Relaxed point defects in Sr11InSb9 (Iba2)

Each is one defect in a periodic cell, named by the atoms that it adds and removes. Nearby atoms may have rearranged, and its site needn't be the most stable one. Unless it was free, the lattice is the bulk crystal's, which may come from another functional.

One Sr vacancy (In4Sb36Sr43, charge -1, atomic moments summing to 0.4 μB), relaxed in r2SCAN+rVV10:
83
Lattice="-12.4231 0 0 0 -13.1304 0 0 0 17.5726" pbc="T T T"
Sr -5.32 -10.233 0.383
Sr -11.554 -9.724 0.382
Sr -0.868 -3.413 0.379
Sr -7.073 -2.889 0.4
Sr -8.635 -12.427 0.767
Sr -3.759 -0.69 0.757
Sr -2.253 -7.241 0.859
Sr -10.167 -5.904 0.865
Sr -1.948 -10.923 3.078
Sr -8.198 -8.879 3.13
Sb -4.598 -8.093 3.068
Sb -0.413 -5.185 3.148
Sb -7.814 -5.039 3.063
Sr -4.217 -4.252 3.137
Sr -10.464 -2.204 3.089
Sb -5.785 -11.765 3.191
Sb -10.789 -11.594 3.184
Sb -12.003 -7.945 3.15
Sb -1.628 -1.548 3.19
Sb -6.64 -1.354 3.197
In -6.21 -6.564 4.987
In 0.001 -0.001 5.054
Sr -8.488 -12.378 5.431
Sr -2.281 -7.328 5.379
Sr -10.134 -5.8 5.38
Sr -3.934 -0.746 5.424
Sr -5.081 -10.134 5.905
Sr -11.3 -9.541 5.912
Sr -1.12 -3.59 5.911
Sr -7.338 -2.994 5.905
Sb -8.025 -8.376 6.45
Sb -4.396 -4.758 6.449
Sb -1.83 -11.292 6.454
Sb -10.594 -1.833 6.454
Sb -12.421 -6.565 7.499
Sb -6.21 -0.001 7.539
Sb -10.228 -10.786 8.719
Sb -4.018 -8.899 8.721
Sb -8.402 -4.231 8.714
Sb -2.193 -2.342 8.715
Sr -6.206 -6.561 8.79
Sr -12.419 -0.002 8.75
Sr -7.12 -10.218 9.144
Sr -0.91 -9.485 9.149
Sr -11.506 -3.64 9.143
Sr -5.299 -2.921 9.145
Sr -3.926 -12.422 9.682
Sr -10.146 -7.274 9.669
Sr -2.275 -5.858 9.667
Sr -8.495 -0.706 9.683
Sb -1.6 -11.605 11.872
Sr -10.47 -10.883 11.918
Sr -4.188 -8.872 11.941
Sb -7.793 -8.082 11.87
Sb -11.991 -5.202 11.944
Sb -4.633 -5.039 11.86
Sr -8.223 -4.26 11.934
Sr -1.948 -2.25 11.916
Sb -10.827 -1.518 11.869
Sb -6.607 -11.757 11.97
Sb -0.433 -7.927 11.955
Sb -5.806 -1.376 11.971
In -6.208 -6.562 13.817
In 0.001 0.001 13.902
Sr -3.878 -12.372 14.237
Sr -10.12 -7.363 14.224
Sr -2.306 -5.76 14.226
Sr -8.535 -0.76 14.229
Sr -7.328 -10.156 14.698
Sr -1.067 -9.545 14.693
Sr -11.365 -3.587 14.678
Sr -5.093 -2.97 14.703
Sb -10.56 -11.273 15.19
Sb -1.86 -1.863 15.191
Sb -4.36 -8.406 15.296
Sb -8.081 -4.683 15.293
Sb 0.001 -6.564 16.278
Sb -6.209 -0.002 16.317
Sb -2.21 -10.875 17.395
Sb -10.19 -2.279 17.389
Sb -8.443 -8.901 17.496
Sr -6.215 -6.564 17.544
Sb -3.974 -4.238 17.5

One In vacancy (In3Sb36Sr44, charge +1), relaxed in r2SCAN+rVV10:
83
Lattice="-12.4231 0 0 0 -13.1304 0 0 0 17.5726" pbc="T T T"
Sb -2.179 -10.783 -0.001
Sb -10.237 -2.353 0.002
Sr -12.419 -0.003 0.026
Sr -5.294 -10.208 0.358
Sr -11.477 -9.513 0.419
Sr -0.944 -3.623 0.422
Sr -7.123 -2.921 0.363
Sr -8.512 -12.407 0.911
Sr -2.251 -7.307 0.905
Sr -10.175 -5.833 0.909
Sr -3.902 -0.723 0.904
Sb -4.623 -8.093 3.044
Sb -7.8 -5.041 3.04
Sb -5.79 -11.77 3.141
Sr -8.288 -8.878 3.089
Sr -4.13 -4.257 3.087
Sb -6.626 -1.354 3.141
Sb -10.806 -11.628 3.184
Sr -1.787 -11.051 3.237
Sb -11.977 -7.929 3.202
Sb -0.445 -5.204 3.203
Sr -10.64 -2.079 3.238
Sb -1.619 -1.505 3.185
In -6.211 -6.566 4.909
Sr -8.492 -12.462 5.38
Sr -2.27 -7.371 5.374
Sr -10.152 -5.764 5.374
Sr -3.928 -0.667 5.378
Sr -7.111 -3.076 5.741
Sr -5.305 -10.06 5.754
Sr -11.289 -9.538 5.922
Sr -1.134 -3.599 5.922
Sb -8.065 -8.315 6.451
Sb -4.358 -4.818 6.451
Sb -2.212 -10.842 6.714
Sb -10.201 -2.3 6.722
Sb -0.001 -6.568 7.532
Sb -6.21 0 7.51
Sr -0.002 -0.003 8.391
Sb -8.537 -4.052 8.537
Sb -3.891 -9.076 8.555
Sr -6.213 -6.565 8.643
Sb -10.236 -10.848 8.712
Sb -2.186 -2.291 8.711
Sr -7.148 -10.253 9.094
Sr -5.276 -2.875 9.092
Sr -0.77 -9.476 9.305
Sr -11.657 -3.653 9.309
Sr -3.933 -12.455 9.691
Sr -10.181 -7.29 9.679
Sr -2.245 -5.843 9.677
Sr -8.491 -0.668 9.693
Sb -7.75 -8.041 11.746
Sb -4.677 -5.097 11.743
Sb -6.615 -11.756 11.949
Sb -1.604 -11.609 11.897
Sr -10.47 -10.925 11.938
Sr -4.185 -8.893 11.911
Sr -8.242 -4.228 11.908
Sr -1.96 -2.204 11.937
Sb -10.819 -1.527 11.903
Sb -5.808 -1.376 11.948
Sb -0.428 -7.924 12.044
Sb -11.995 -5.211 12.044
In -6.214 -6.567 13.765
In -0.001 -0.001 13.848
Sr -3.893 -12.356 14.249
Sr -10.087 -7.359 14.25
Sr -2.34 -5.769 14.255
Sr -8.533 -0.773 14.251
Sr -7.318 -10.173 14.699
Sr -5.11 -2.959 14.7
Sr -1.116 -9.545 14.764
Sr -11.311 -3.588 14.768
Sb -4.394 -8.395 15.202
Sb -8.032 -4.734 15.199
Sb -10.594 -11.302 15.256
Sb -1.832 -1.83 15.257
Sb -0.001 -6.57 16.301
Sb -6.213 0.001 16.308
Sb -8.406 -8.875 17.444
Sb -4.011 -4.264 17.44
Sr -6.213 -6.565 17.536

One In vacancy (In3Sb36Sr44, charge +3), relaxed in r2SCAN+rVV10:
83
Lattice="-12.4231 0 0 0 -13.1304 0 0 0 17.5726" pbc="T T T"
Sr -5.327 -10.215 0.338
Sr -7.088 -2.912 0.342
Sr -11.547 -9.501 0.382
Sr -0.872 -3.634 0.383
Sr -2.297 -7.28 0.833
Sr -10.128 -5.856 0.832
Sr -8.567 -12.437 0.889
Sr -3.849 -0.69 0.884
Sb -5.869 -11.752 3.145
Sr -8.104 -8.658 3.095
Sb -4.632 -8.057 3.072
Sb -7.795 -5.072 3.068
Sr -4.317 -4.478 3.092
Sb -6.553 -1.373 3.145
Sb -11.307 -12.095 3.214
Sr -2.089 -10.737 3.193
Sb -12.042 -7.937 3.198
Sb -0.376 -5.191 3.202
Sr -10.337 -2.391 3.188
Sb -1.103 -1.01 3.227
In -6.215 -6.564 5.051
Sr -2.306 -7.354 5.445
Sr -10.118 -5.783 5.444
Sr -8.591 -12.5 5.463
Sr -3.834 -0.632 5.451
Sr -5.358 -10.091 5.796
Sr -7.063 -3.045 5.786
Sr -11.399 -9.549 5.934
Sr -1.027 -3.587 5.94
Sb -8.112 -8.357 6.481
Sb -4.316 -4.777 6.479
Sb -2.24 -10.819 6.718
Sb -10.179 -2.327 6.727
Sb -0.002 -6.568 7.534
Sb -6.208 0.001 7.482
Sb -3.898 -9.065 8.547
Sb -8.529 -4.073 8.534
Sr -0.004 -0.001 8.568
Sb -10.226 -10.849 8.664
Sr -6.21 -6.569 8.697
Sb -2.198 -2.289 8.671
Sr -7.148 -10.258 9.126
Sr -5.277 -2.873 9.125
Sr -0.776 -9.475 9.311
Sr -11.648 -3.654 9.32
Sr -3.957 -12.456 9.698
Sr -10.184 -7.297 9.68
Sr -2.24 -5.842 9.684
Sr -8.468 -0.675 9.698
Sb -7.748 -8.043 11.741
Sb -4.678 -5.094 11.736
Sb -1.604 -11.624 11.87
Sr -10.444 -10.918 11.913
Sr -4.186 -8.899 11.906
Sr -8.235 -4.227 11.908
Sr -1.987 -2.212 11.917
Sb -10.818 -1.51 11.877
Sb -6.62 -11.76 11.967
Sb -0.423 -7.924 12.03
Sb -11.996 -5.217 12.032
Sb -5.804 -1.374 11.965
In -6.213 -6.567 13.741
In -0.002 0 13.81
Sr -3.902 -12.353 14.249
Sr -10.108 -7.35 14.206
Sr -2.319 -5.783 14.208
Sr -8.525 -0.777 14.255
Sr -7.333 -10.157 14.698
Sr -1.119 -9.556 14.725
Sr -11.308 -3.577 14.724
Sr -5.095 -2.973 14.699
Sb -10.595 -11.294 15.24
Sb -4.394 -8.392 15.199
Sb -8.033 -4.739 15.199
Sb -1.831 -1.836 15.242
Sb -0.001 -6.568 16.285
Sb -6.211 0.001 16.334
Sr -6.212 -6.565 17.419
Sb -2.218 -10.786 17.522
Sb -8.436 -8.92 17.513
Sb -3.981 -4.216 17.509
Sb -10.197 -2.348 17.517
Sr -12.42 -0.002 17.48

One In vacancy (In3Sb36Sr44, charge -1), relaxed in r2SCAN+rVV10:
83
Lattice="-12.4231 0 0 0 -13.1304 0 0 0 17.5726" pbc="T T T"
Sr -0.025 -13.101 0.013
Sr -6.207 -6.57 0.013
Sr -5.311 -10.208 0.412
Sr -11.488 -9.487 0.415
Sr -0.96 -3.595 0.425
Sr -7.143 -2.919 0.378
Sr -2.265 -7.275 0.91
Sr -10.169 -5.8 0.933
Sr -3.954 -0.716 0.944
Sr -8.533 -12.399 0.953
Sr -8.304 -8.844 3.123
Sb -4.647 -8.073 3.057
Sb -7.784 -5.047 3.059
Sr -4.207 -4.23 3.126
Sb -5.855 -11.809 3.167
Sb -10.853 -11.529 3.178
Sr -1.842 -10.994 3.223
Sb -11.984 -7.9 3.195
Sb -0.474 -5.187 3.183
Sr -10.747 -1.988 3.188
Sb -6.677 -1.416 3.203
Sb -1.695 -1.44 3.194
In -6.212 -6.535 4.973
Sr -8.614 -12.525 5.42
Sr -2.288 -7.332 5.381
Sr -10.156 -5.634 5.41
Sr -4.028 -0.714 5.379
Sr -5.366 -10.058 5.757
Sr -1.135 -3.581 5.896
Sr -11.245 -9.408 5.955
Sr -7.316 -3.063 5.955
Sb -10.428 -2.178 6.342
Sb -8.064 -8.273 6.489
Sb -4.366 -4.785 6.466
Sb -2.262 -10.685 6.582
Sr -0.088 -13.11 7.241
Sb -12.398 -6.58 7.532
Sb -6.244 -0.016 7.544
Sb -10.319 -11.069 8.624
Sb -3.892 -9.119 8.582
Sb -2.094 -2.153 8.676
Sr -6.112 -6.626 8.801
Sb -8.298 -4.332 8.824
Sr -7.225 -10.315 9.086
Sr -11.43 -3.521 9.145
Sr -5.223 -2.939 9.162
Sr -0.746 -9.591 9.329
Sr -8.574 -0.829 9.612
Sr -3.898 -12.488 9.701
Sr -10.088 -7.183 9.682
Sr -2.136 -5.815 9.706
Sb -7.749 -8.177 11.838
Sb -4.557 -5.144 11.817
Sr -10.447 -11 11.895
Sr -4.148 -8.933 11.946
Sr -1.842 -2.185 11.898
Sb -6.623 -11.783 11.959
Sb -1.635 -11.568 12.006
Sb -0.382 -7.904 12.022
Sb -11.952 -5.154 11.977
Sr -8.145 -4.252 11.981
Sb -10.748 -1.593 12.021
Sb -5.781 -1.387 11.983
In -6.186 -6.61 13.79
In -12.4 -0.007 13.865
Sr -10.081 -7.378 14.236
Sr -2.275 -5.793 14.231
Sr -3.904 -12.387 14.275
Sr -8.513 -0.787 14.294
Sr -7.308 -10.189 14.723
Sr -5.069 -2.989 14.706
Sr -1.097 -9.545 14.752
Sr -11.284 -3.617 14.772
Sb -4.374 -8.409 15.25
Sb -10.588 -11.289 15.26
Sb -8.006 -4.775 15.251
Sb -1.817 -1.836 15.255
Sb -6.223 -13.127 16.349
Sb -12.399 -6.56 16.315
Sb -8.405 -8.878 17.471
Sb -4.023 -4.251 17.479
Sb -10.246 -2.311 17.54
Sb -2.199 -10.759 17.562

One In vacancy (In3Sb36Sr44, charge -3), relaxed in r2SCAN+rVV10:
83
Lattice="-12.4231 0 0 0 -13.1304 0 0 0 17.5726" pbc="T T T"
Sr -6.211 -6.566 0.055
Sr -5.281 -10.211 0.413
Sr -11.458 -9.513 0.398
Sr -0.964 -3.622 0.401
Sr -7.139 -2.918 0.415
Sr -8.465 -12.41 0.924
Sr -2.26 -7.318 0.939
Sr -10.165 -5.817 0.94
Sr -3.953 -0.722 0.925
Sb -10.729 -11.559 3.058
Sr -8.235 -8.896 3.128
Sb -4.647 -8.081 3.067
Sb -7.777 -5.049 3.065
Sr -4.186 -4.236 3.126
Sb -1.692 -1.576 3.059
Sb -5.797 -11.757 3.213
Sr -1.658 -11.187 3.183
Sb -11.949 -7.919 3.172
Sb -0.473 -5.217 3.176
Sr -10.762 -1.948 3.185
Sb -6.629 -1.369 3.213
In -6.213 -6.565 4.983
Sr -8.548 -12.476 5.403
Sr -2.274 -7.437 5.393
Sr -10.147 -5.692 5.399
Sr -3.874 -0.651 5.398
Sr -5.109 -10.088 5.936
Sr -11.309 -9.553 5.882
Sr -1.116 -3.579 5.881
Sr -7.314 -3.042 5.935
Sb -1.979 -10.993 6.347
Sb -10.444 -2.142 6.348
Sb -8.059 -8.347 6.461
Sb -4.366 -4.787 6.461
Sb 0 -6.566 7.519
Sb -6.211 -0.005 7.541
Sr 0 -0.005 7.634
Sb -10.287 -10.914 8.682
Sr -6.211 -6.568 8.731
Sb -2.137 -2.221 8.684
Sb -4.087 -8.881 8.853
Sb -8.337 -4.255 8.851
Sr -0.955 -9.547 9.146
Sr -11.47 -3.579 9.144
Sr -7.168 -10.222 9.161
Sr -5.255 -2.913 9.163
Sr -3.861 -12.375 9.623
Sr -8.566 -0.761 9.619
Sr -10.142 -7.241 9.681
Sr -2.279 -5.896 9.682
Sr -10.526 -10.906 11.888
Sb -7.839 -8.111 11.92
Sb -4.583 -5.026 11.918
Sr -1.902 -2.223 11.889
Sb -6.644 -11.769 11.986
Sb -1.643 -11.551 11.973
Sr -4.268 -8.851 11.994
Sb -0.417 -7.944 11.978
Sb -12.005 -5.187 11.976
Sr -8.16 -4.28 11.993
Sb -10.785 -1.58 11.972
Sb -5.773 -1.359 11.985
In -0.002 -0.001 13.81
In -6.213 -6.564 13.851
Sr -3.91 -12.377 14.239
Sr -10.125 -7.349 14.244
Sr -2.298 -5.78 14.246
Sr -8.51 -0.752 14.233
Sr -7.327 -10.159 14.72
Sr -1.124 -9.532 14.74
Sr -11.3 -3.6 14.741
Sr -5.097 -2.972 14.72
Sb -10.601 -11.297 15.231
Sb -1.824 -1.836 15.233
Sb -4.383 -8.381 15.295
Sb -8.04 -4.745 15.293
Sb 0 -6.569 16.33
Sb -6.212 -0.001 16.319
Sb -2.18 -10.792 17.529
Sb -8.389 -8.869 17.468
Sb -4.033 -4.262 17.467
Sb -10.243 -2.345 17.534
Sr -12.421 -0.002 17.523

One In vacancy (In3Sb36Sr44, charge +2, atomic moments summing to 0.4 μB), relaxed in r2SCAN+rVV10:
83
Lattice="-12.4231 0 0 0 -13.1304 0 0 0 17.5726" pbc="T T T"
Sr -12.418 0 0.013
Sr -5.31 -10.212 0.35
Sr -11.514 -9.501 0.393
Sr -0.906 -3.636 0.396
Sr -7.106 -2.915 0.353
Sr -8.534 -12.42 0.902
Sr -2.278 -7.287 0.867
Sr -10.147 -5.848 0.867
Sr -3.883 -0.71 0.899
Sb -5.826 -11.761 3.147
Sr -8.21 -8.778 3.098
Sb -4.631 -8.075 3.055
Sb -7.795 -5.054 3.052
Sr -4.21 -4.36 3.096
Sb -6.597 -1.363 3.147
Sb -11.017 -11.823 3.2
Sr -1.954 -10.863 3.207
Sb -12.008 -7.934 3.199
Sb -0.409 -5.198 3.201
Sr -10.466 -2.265 3.205
Sb -1.398 -1.293 3.206
In -6.213 -6.565 4.97
Sr -8.523 -12.476 5.415
Sr -2.287 -7.357 5.408
Sr -10.135 -5.779 5.408
Sr -3.898 -0.659 5.409
Sr -5.334 -10.072 5.777
Sr -7.084 -3.062 5.768
Sr -11.33 -9.523 5.933
Sr -1.092 -3.612 5.933
Sb -8.085 -8.335 6.469
Sb -4.34 -4.8 6.469
Sb -2.229 -10.816 6.695
Sb -10.187 -2.33 6.705
Sb -0.001 -6.569 7.535
Sb -6.209 -0.001 7.505
Sr -0.003 -0.002 8.263
Sb -8.537 -4.058 8.537
Sb -3.893 -9.074 8.555
Sb -10.237 -10.868 8.685
Sr -6.213 -6.566 8.668
Sb -2.185 -2.275 8.688
Sr -7.152 -10.26 9.112
Sr -5.272 -2.87 9.112
Sr -0.773 -9.496 9.316
Sr -11.654 -3.635 9.323
Sr -3.936 -12.454 9.701
Sr -10.193 -7.289 9.687
Sr -2.234 -5.846 9.686
Sr -8.488 -0.672 9.702
Sb -7.753 -8.043 11.744
Sb -4.676 -5.097 11.738
Sb -1.608 -11.611 11.911
Sr -10.476 -10.948 11.925
Sr -4.183 -8.902 11.916
Sr -8.242 -4.221 11.913
Sr -1.956 -2.18 11.928
Sb -10.814 -1.525 11.917
Sb -6.62 -11.758 11.961
Sb -0.428 -7.925 12.036
Sb -11.995 -5.214 12.036
Sb -5.804 -1.373 11.96
In -6.214 -6.568 13.752
In -0.001 -0.001 13.856
Sr -10.101 -7.354 14.224
Sr -2.327 -5.775 14.227
Sr -3.898 -12.354 14.259
Sr -8.53 -0.777 14.265
Sr -7.329 -10.169 14.702
Sr -1.117 -9.549 14.747
Sr -11.312 -3.584 14.747
Sr -5.099 -2.961 14.703
Sb -4.397 -8.389 15.206
Sb -8.03 -4.741 15.203
Sb -10.594 -11.3 15.259
Sb -1.832 -1.83 15.263
Sb -0.001 -6.568 16.291
Sb -6.212 0.001 16.326
Sb -2.2 -10.786 17.543
Sb -8.418 -8.895 17.484
Sr -6.212 -6.565 17.486
Sb -3.999 -4.241 17.481
Sb -10.216 -2.349 17.541

One In vacancy (In3Sb36Sr44, charge -2, atomic moments summing to 0.4 μB), relaxed in r2SCAN+rVV10:
83
Lattice="-12.4231 0 0 0 -13.1304 0 0 0 17.5726" pbc="T T T"
Sr -6.21 -6.569 0.022
Sr -5.292 -10.205 0.406
Sr -11.468 -9.504 0.407
Sr -0.961 -3.612 0.415
Sr -7.136 -2.921 0.403
Sr -8.494 -12.405 0.943
Sr -2.263 -7.297 0.93
Sr -10.166 -5.818 0.938
Sr -3.946 -0.729 0.93
Sb -10.788 -11.555 3.116
Sr -8.257 -8.866 3.128
Sb -4.649 -8.077 3.066
Sb -7.777 -5.053 3.068
Sr -4.192 -4.242 3.131
Sb -1.683 -1.518 3.124
Sb -5.814 -11.777 3.188
Sr -1.748 -11.088 3.194
Sb -11.961 -7.912 3.181
Sb -0.471 -5.208 3.181
Sr -10.74 -1.986 3.186
Sb -6.638 -1.388 3.207
In -6.211 -6.554 4.999
Sr -8.57 -12.509 5.399
Sr -2.281 -7.391 5.387
Sr -10.142 -5.662 5.417
Sr -3.941 -0.678 5.387
Sr -5.241 -10.071 5.852
Sr -11.275 -9.481 5.913
Sr -1.121 -3.593 5.891
Sr -7.299 -3.056 5.935
Sb -10.422 -2.17 6.348
Sb -2.099 -10.842 6.428
Sb -8.063 -8.313 6.482
Sb -4.363 -4.795 6.475
Sr -0.029 -13.125 7.422
Sb -12.414 -6.575 7.523
Sb -6.221 -0.005 7.539
Sb -10.303 -10.987 8.658
Sb -4.005 -8.984 8.737
Sb -2.118 -2.176 8.673
Sr -6.168 -6.595 8.823
Sb -8.326 -4.292 8.825
Sr -7.195 -10.27 9.124
Sr -11.46 -3.55 9.149
Sr -0.852 -9.571 9.236
Sr -5.244 -2.916 9.153
Sr -8.576 -0.794 9.604
Sr -3.883 -12.428 9.669
Sr -10.121 -7.209 9.68
Sr -2.215 -5.86 9.686
Sr -10.496 -10.954 11.894
Sb -7.802 -8.137 11.88
Sb -4.576 -5.071 11.867
Sr -1.885 -2.2 11.893
Sb -6.637 -11.772 11.973
Sb -1.641 -11.557 11.994
Sr -4.207 -8.897 11.97
Sb -0.409 -7.924 11.998
Sb -11.986 -5.171 11.974
Sr -8.168 -4.25 11.981
Sb -10.773 -1.582 11.996
Sb -5.776 -1.367 11.977
In -6.207 -6.578 13.813
In -12.419 -0.003 13.844
Sr -10.11 -7.354 14.232
Sr -2.293 -5.782 14.241
Sr -3.911 -12.379 14.258
Sr -8.514 -0.765 14.265
Sr -7.325 -10.171 14.72
Sr -1.113 -9.534 14.748
Sr -5.089 -2.98 14.711
Sr -11.304 -3.605 14.754
Sb -10.597 -11.295 15.247
Sb -1.825 -1.837 15.246
Sb -4.384 -8.389 15.265
Sb -8.03 -4.752 15.269
Sb -12.416 -6.567 16.323
Sb -6.217 0.001 16.337
Sb -2.186 -10.779 17.54
Sb -8.394 -8.876 17.474
Sb -4.028 -4.26 17.473
Sb -10.239 -2.336 17.534
Sr -0.005 -13.123 17.569

One Sb vacancy (In4Sb35Sr44, charge +1), relaxed in r2SCAN+rVV10:
83
Lattice="-12.4231 0 0 0 -13.1304 0 0 0 17.5726" pbc="T T T"
Sr -5.32 -10.228 0.328
Sr -7.1 -2.867 0.328
Sr -11.613 -9.256 0.66
Sr -9.99 -5.787 0.744
Sr -0.816 -3.842 0.693
Sr -8.53 -12.348 0.833
Sr -2.441 -7.281 0.757
Sr -3.897 -0.765 0.813
Sb -10.852 -11.479 3.095
Sr -2.249 -11.049 3.15
Sr -7.97 -8.87 3.134
Sb -4.623 -8.115 3.104
Sb -7.784 -5.005 3.093
Sr -4.409 -4.259 3.126
Sr -10.202 -2.147 3.144
Sb -1.58 -1.57 3.091
Sb -5.792 -11.763 3.172
Sb -0.056 -6.329 3.187
Sb -6.632 -1.355 3.177
In -12.406 -13.115 4.988
In -6.203 -6.549 5.046
Sr -8.586 -12.257 5.514
Sr -2.497 -7.396 5.58
Sr -9.921 -5.684 5.597
Sr -0.993 -3.818 5.639
Sr -3.815 -0.885 5.561
Sr -11.4 -9.318 5.716
Sr -5.127 -10.22 5.942
Sr -7.282 -2.901 5.94
Sb -1.813 -11.272 6.425
Sb -8.058 -8.396 6.445
Sb -10.595 -1.839 6.422
Sb -4.354 -4.694 6.455
Sb -6.216 -13.122 7.511
Sb 0.001 -6.564 7.479
Sb -10.254 -10.745 8.599
Sb -2.184 -2.373 8.586
Sr -0.005 -13.125 8.671
Sb -4.015 -8.876 8.669
Sb -8.421 -4.221 8.673
Sr -6.217 -6.548 8.81
Sr -0.9 -9.471 9.127
Sr -11.544 -3.641 9.11
Sr -7.143 -10.195 9.16
Sr -5.295 -2.917 9.181
Sr -3.943 -12.411 9.678
Sr -10.176 -7.269 9.67
Sr -2.268 -5.839 9.652
Sr -8.507 -0.691 9.667
Sb -7.82 -8.069 11.846
Sb -4.62 -5.043 11.848
Sb -1.599 -11.598 11.865
Sr -10.497 -10.857 11.883
Sr -4.199 -8.828 11.905
Sr -8.25 -4.264 11.909
Sr -1.932 -2.251 11.875
Sb -10.85 -1.5 11.867
Sb -6.648 -11.746 11.969
Sb -0.441 -7.922 11.964
Sb -12.002 -5.177 11.963
Sb -5.809 -1.348 11.969
In -0.014 -13.113 13.849
In -6.225 -6.556 13.771
Sr -3.905 -12.381 14.182
Sr -10.158 -7.336 14.191
Sr -2.285 -5.769 14.2
Sr -8.55 -0.724 14.201
Sr -7.35 -10.114 14.69
Sr -1.095 -9.527 14.739
Sr -11.356 -3.572 14.743
Sr -5.096 -2.988 14.677
Sb -4.398 -8.37 15.23
Sb -8.043 -4.735 15.233
Sb -10.615 -11.236 15.294
Sb -1.831 -1.86 15.292
Sb -6.219 -13.108 16.282
Sb -0.005 -6.556 16.302
Sb -2.181 -10.744 17.546
Sb -8.469 -8.879 17.534
Sr -6.212 -6.553 17.476
Sb -3.963 -4.219 17.514
Sb -10.238 -2.338 17.529
Sr -0.009 -13.118 17.568

One Sb vacancy (In4Sb35Sr44, charge +3), relaxed in r2SCAN+rVV10:
83
Lattice="-12.4231 0 0 0 -13.1304 0 0 0 17.5726" pbc="T T T"
Sr -12.421 -0.002 0.02
Sr -5.306 -10.229 0.352
Sr -11.528 -9.473 0.361
Sr -0.902 -3.654 0.36
Sr -7.102 -2.922 0.372
Sr -8.496 -12.434 0.828
Sr -3.904 -0.725 0.849
Sr -2.295 -7.271 0.883
Sr -10.129 -5.859 0.855
Sb -10.817 -11.602 3.042
Sr -2.004 -10.874 3.119
Sr -8.189 -8.846 3.105
Sb -4.633 -8.123 3.108
Sb -7.817 -5.063 3.12
Sr -4.237 -4.273 3.136
Sr -10.468 -2.31 3.135
Sb -1.589 -1.515 3.112
Sb -5.679 -11.796 3.166
Sb -11.999 -7.919 3.17
Sb -0.399 -5.183 3.196
Sb -6.544 -1.41 3.182
In -12.39 -13.104 4.996
In -6.211 -6.592 5.018
Sr -8.367 -12.474 5.151
Sr -2.295 -7.313 5.383
Sr -10.131 -5.867 5.404
Sr -3.907 -0.772 5.467
Sr -11.305 -9.562 5.808
Sr -5.086 -10.16 5.915
Sr -1.105 -3.563 5.902
Sr -7.335 -3.021 5.912
Sb -1.709 -11.299 6.509
Sb -8.119 -8.496 6.469
Sb -4.402 -4.792 6.488
Sb -10.573 -1.65 6.519
Sb -6.28 -13.087 7.517
Sb -12.413 -6.644 7.526
Sb -4.106 -8.926 8.73
Sb -8.415 -4.221 8.739
Sb -2.205 -2.317 8.696
Sr -6.257 -6.58 8.813
Sr -0.066 -0.011 8.866
Sr -7.118 -10.23 9.131
Sr -11.529 -3.592 9.132
Sr -1.081 -9.381 9.153
Sr -5.281 -2.958 9.16
Sr -3.979 -12.432 9.701
Sr -2.297 -5.816 9.656
Sr -8.363 -0.95 9.731
Sr -10.153 -6.977 9.775
Sb -1.533 -11.572 11.805
Sb -7.872 -8.155 11.829
Sb -10.849 -1.405 11.787
Sb -6.738 -11.789 11.942
Sr -4.288 -8.822 11.93
Sb -0.335 -7.932 11.95
Sb -4.638 -5.076 11.87
Sr -1.998 -2.299 11.931
Sb -12.029 -5.157 11.962
Sr -8.144 -4.283 11.965
Sb -5.8 -1.376 11.973
Sr -10.427 -10.814 12.06
In -0.018 -13.119 13.808
In -6.233 -6.588 13.819
Sr -3.867 -12.337 14.228
Sr -2.336 -5.772 14.25
Sr -10.088 -7.334 14.267
Sr -8.547 -0.79 14.253
Sr -7.313 -10.177 14.715
Sr -1.112 -9.514 14.7
Sr -11.319 -3.59 14.709
Sr -5.1 -2.966 14.718
Sb -4.386 -8.421 15.229
Sb -1.824 -1.819 15.231
Sb -10.603 -11.312 15.263
Sb -8.054 -4.741 15.259
Sb -0.012 -6.565 16.295
Sb -6.195 -0.006 16.271
Sb -2.198 -10.795 17.466
Sb -8.416 -8.909 17.483
Sr -6.207 -6.581 17.515
Sb -4.005 -4.244 17.498
Sb -10.208 -2.334 17.48
